Relaxed structures from a DFT study of a stack of amorphous Al2O3 between TaN(001) electrodes with 4.8 more O per nm²

They can include metastable forms and reference structures, such as a clean host or a free molecule. Learned potentials proposed many of the starting structures, and made any amorphous part.

A periodic cell (Al74N65O123Ta65), relaxed in r2SCAN:
327
Lattice="11.2093 0 0 0 11.2093 0 0.498 0.6534 28.3626" pbc="T T T"
N 8.274 6.141 0.045
N 5.531 7.931 0.037
N 9.904 8.831 0.003
N 0.649 0.162 0.094
Ta 2.855 0.553 0.114
N 9.172 1.949 0.137
N 2.341 2.773 0.109
N 6.642 3.666 0.097
N 10.813 4.524 0.08
N 3.877 5.365 0.077
Ta 7.711 8.352 0.101
Ta 0.951 9.148 0.11
N 3.107 9.63 0.072
Ta 5.278 10.138 0.123
N 7.481 10.596 0.115
Ta 9.676 10.962 0.208
N 4.546 3.126 2.037
N 5.939 5.826 2.014
Ta 1.285 7.211 2.007
Ta 4.88 0.92 2.138
N 0.291 2.344 2.103
N 1.711 5.037 2.093
Ta 0.355 0.223 2.213
N 2.638 0.673 2.24
N 7.05 1.531 2.213
Ta 8.124 6.234 2.242
N 10.357 6.641 2.239
N 3.521 7.483 2.247
Ta 5.799 7.941 2.172
Ta 10.1 8.88 2.17
Ta 7.223 10.475 2.243
Ta 9.298 1.919 2.312
Ta 2.391 2.916 2.303
Ta 6.544 3.803 2.288
N 8.709 4.078 2.267
Ta 10.891 4.379 2.289
Ta 3.854 5.259 2.274
Ta 3.022 9.612 2.256
N 7.992 8.415 2.36
N 0.945 9.364 2.425
N 5.109 9.951 2.432
N 9.397 10.952 2.405
Ta 2.684 0.755 4.322
Ta 11.197 2.312 4.316
Ta 4.269 3.24 4.26
Ta 1.85 4.868 4.335
Ta 6.192 5.763 4.27
N 1.372 6.999 4.264
N 6.442 3.514 4.436
N 10.776 4.52 4.42
N 5.579 7.886 4.422
N 9.993 8.862 4.434
N 3.182 9.845 4.43
N 7.578 10.493 4.391
N 0.623 0.132 4.485
N 4.793 1.058 4.466
Ta 6.927 1.325 4.464
N 8.983 2.048 4.464
N 3.993 5.463 4.47
N 8.344 6.374 4.466
Ta 3.405 7.63 4.516
Ta 7.684 8.402 4.491
Ta 9.674 11.105 4.539
N 2.115 2.771 4.594
Ta 8.539 4.218 4.578
Ta 10.49 6.721 4.631
Ta 1.055 9.158 4.62
Ta 5.355 10.099 4.611
N 4.479 3.191 6.472
N 7.039 1.545 6.577
Ta 9.279 1.756 6.631
N 11.317 2.49 6.574
Ta 6.641 3.786 6.583
Ta 10.857 4.637 6.592
N 1.756 5.03 6.568
N 6.003 5.86 6.574
Ta 1.193 7.143 6.59
Ta 10.107 8.741 6.616
Ta 2.979 9.582 6.581
Ta 7.191 10.514 6.558
N 9.383 10.782 6.646
Ta 0.349 0.28 6.705
N 2.605 0.619 6.668
N 8.817 3.931 6.706
Ta 3.893 5.182 6.658
Ta 8.148 6.079 6.654
N 3.438 7.413 6.701
Ta 5.62 8.034 6.684
N 7.852 8.35 6.714
Ta 4.826 1.151 6.83
Ta 2.262 2.848 6.8
N 5.027 10.185 6.822
N 10.239 6.657 6.866
N 0.9 9.365 6.852
N 9.091 1.896 8.748
N 7.326 10.553 8.728
Ta 6.806 1.458 8.751
Ta 4.325 3.178 8.782
N 6.453 3.626 8.813
N 10.816 4.517 8.75
Ta 1.769 4.773 8.794
N 4.036 5.353 8.782
N 1.335 7.029 8.767
N 9.938 8.821 8.809
N 3.004 9.641 8.783
Ta 9.669 11.046 8.751
Ta 11.32 2.386 8.925
Ta 8.575 4.06 8.866
N 8.147 6.24 8.873
Ta 3.556 7.54 8.914
N 0.492 11.363 8.923
Ta 2.474 0.711 8.957
N 4.673 0.938 9.01
N 2.21 2.752 9.047
N 5.673 7.776 8.971
Ta 7.678 8.441 9.012
Ta 5.198 9.946 8.955
Ta 10.443 6.722 9.068
Ta 0.885 9.116 9.132
Ta 6.139 5.619 9.392
O 8.754 3.921 10.748
O 3.392 7.309 10.737
O 6.605 1.334 10.772
O 11.227 2.343 10.822
O 7.965 8.767 10.838
O 2.751 0.69 10.908
O 4.22 2.964 10.87
O 1.786 4.866 10.899
O 10.551 6.434 10.923
O 0.858 9.211 10.932
O 4.972 10.257 10.934
O 9.681 11.146 10.868
Al 4.689 1.083 10.989
O 6.151 5.326 11.184
Al 2.88 3.716 11.777
Al 8.882 9.876 11.821
Al 10.641 1.083 11.857
Al 0.658 5.857 11.908
Al 7.705 1.581 12.117
Al 9.609 3.878 12.255
Al 3.29 6.805 12.388
Al 4.27 9.619 12.427
O 9.36 2.126 12.617
O 1.532 7.212 12.71
Al 0.937 9.106 12.718
Al 2.451 0.727 12.76
O 4.425 0.971 12.771
Al 6.709 4.664 12.763
O 10.168 9.193 12.812
O 2.603 9.964 12.808
O 7.907 11.103 12.774
O 2.103 2.612 12.924
O 6.627 2.823 12.876
O 11.184 4.513 12.933
O 3.468 5.076 12.857
O 4.537 7.895 12.936
O 0.572 0.313 12.992
O 8.452 4.855 13.172
O 7.058 7.058 13.207
Al 5.454 1.914 13.868
Al 6.046 8.297 13.901
Al 8.445 6.415 13.998
O 5.186 9.943 13.994
O 5.748 4.884 14.245
Al 0.759 3.557 14.291
Al 3.977 4.552 14.518
O 10.031 7.077 14.453
Al 9.949 8.967 14.577
O 7.897 9.126 14.551
Al 7.928 10.976 14.554
O 0.606 9.261 14.651
O 2.673 0.427 14.772
O 4.268 2.753 14.838
O 6.645 1.012 14.856
Al 0.419 11.464 14.879
O 9.729 11.043 14.966
O 0.769 2.002 15.078
O 2.267 4.12 15.178
Al 3.903 10.392 15.187
Al 2.621 2.16 15.488
O 10.64 4.215 15.555
Al 6.046 5.996 15.589
O 4.005 6.101 15.6
O 7.823 6.219 15.611
Al 10.78 5.971 15.664
O 5.826 7.864 15.661
O 1.26 6.515 15.789
O 3.156 8.862 15.788
Al 1.483 8.311 15.883
Al 7.688 8.786 16.329
O 9.601 9.009 16.475
Al 6.334 0.698 16.593
Al 2.552 5.329 16.643
Al 4.249 7.733 16.649
O 7.655 10.653 16.57
O 4.792 11.026 16.615
O 0.37 11.12 16.684
Al 9.718 11.01 16.903
Al 9.743 3.434 16.956
O 8.131 4.062 17.068
O 9.644 1.686 17.247
O 9.93 6.322 17.166
O 2.541 1.862 17.25
O 3.961 4.244 17.35
O 6.095 5.469 17.274
Al 8.089 5.903 17.467
O 0.848 8.374 17.535
O 6.292 2.045 17.574
O 7.588 7.695 17.681
Al 10.339 7.933 17.718
Al 6.544 3.703 17.831
O 1.536 4.312 17.767
Al 1.547 0.489 17.898
O 3.152 6.826 17.875
O 4.964 8.777 17.996
Al 4.302 10.429 18.28
Al 2.97 3.244 18.425
O 2.604 10.427 18.357
O 10.198 3.884 18.676
Al 4.661 5.35 18.677
O 9.589 10.899 18.761
Al 1.845 7.66 18.868
Al 6.349 8.07 18.877
Al 10 1.446 18.992
Al 0.495 4.714 19.061
O 0.56 1.294 19.233
O 8.076 5.491 19.267
O 0.591 6.43 19.337
O 9.877 8.224 19.321
O 5.836 4.135 19.397
O 5.592 6.687 19.567
O 3.311 4.648 19.705
O 7.255 9.312 19.657
O 5.104 11.158 19.671
O 3.09 1.998 19.874
Al 9.008 9.673 20.013
Al 9.02 4.246 20.167
O 9.217 2.303 20.362
O 1.57 8.409 20.445
O 0.938 3.789 20.525
Al 6.597 5.475 20.52
Al 1.449 2.084 20.558
Al 11.036 7.637 20.597
Al 6.452 10.509 20.753
Al 4.374 1.162 21.003
O 8.181 10.973 21.073
O 10.066 5.321 21.262
O 7.606 4.237 21.37
Al 3.665 4.358 21.383
O 9.998 9.022 21.483
Al 8.716 1.273 21.715
O 4.973 5.504 21.706
O 5.925 0.663 21.84
O 7.687 6.837 21.809
O 5.877 9.144 21.854
Al 0.603 4.907 21.972
O 3.534 11.056 21.984
O 4.236 2.79 22.067
O 0.578 6.826 22.081
O 1.381 1.43 22.168
Al 1.751 8.182 22.323
O 10.154 0.6 22.547
O 2.358 4.932 22.528
Al 9.085 6.103 22.584
O 3.529 8.144 22.59
O 1.075 9.847 22.665
Al 10.519 10.067 22.749
Al 6.882 8.01 22.825
Al 4.461 9.728 22.807
O 7.719 2.061 22.948
Al 4.377 6.603 22.935
O 11.143 3.559 22.973
Al 7.445 3.789 23.037
Al 2.108 11.219 23.013
Al 11.188 1.852 23.315
Al 6.507 0.782 23.52
O 8.772 4.736 23.696
Al 4.541 3.034 23.829
O 5.834 7.015 23.821
O 9.798 7.157 23.874
O 5.985 4.118 23.96
O 7.8 8.829 24.052
O 5.61 10.338 24.077
O 1.581 7.834 24.327
O 5.136 1.515 24.423
O 3.879 5.708 24.379
O 3.178 10.313 24.364
O 1.07 0.81 24.535
O 2.881 3.173 24.547
Al 2.302 4.912 24.501
O 10.332 9.776 24.496
O 9.982 2.307 24.64
Al 10.225 4.088 24.56
O 0.482 5.246 24.585
O 7.787 11.429 24.683
Al 11.337 6.94 24.757
Al 5.548 5.549 25.068
Al 9.224 8.415 25.1
Al 6.997 9.928 25.284
Al 4.511 11.297 25.337
Al 2.493 8.933 25.354
Al 8.87 1.31 25.53
Al 2.079 1.995 25.569
Al 11.304 10.777 25.569
O 9.545 4.567 26.229
O 10.567 7.569 26.241
O 5.006 4.195 26.329
O 2.274 5.357 26.315
O 6.521 6.346 26.329
O 3.803 8.325 26.319
O 3.3 1.03 26.365
O 0.862 2.836 26.449
O 8.179 9.11 26.428
O 1.351 9.87 26.362
O 7.744 2.219 26.487
O 5.755 10.662 26.465
O 10.098 11.628 26.483
Ta 9.302 4.656 28.001
Ta 4.923 3.9 28.113
Ta 2.255 5.532 28.096
N 1.779 7.628 28.127
Ta 6.686 6.517 28.155
Ta 3.854 8.159 28.219
N 5.388 1.77 28.25
Ta 7.422 2.124 28.307
Ta 0.566 2.984 28.305
Ta 10.901 7.469 28.311
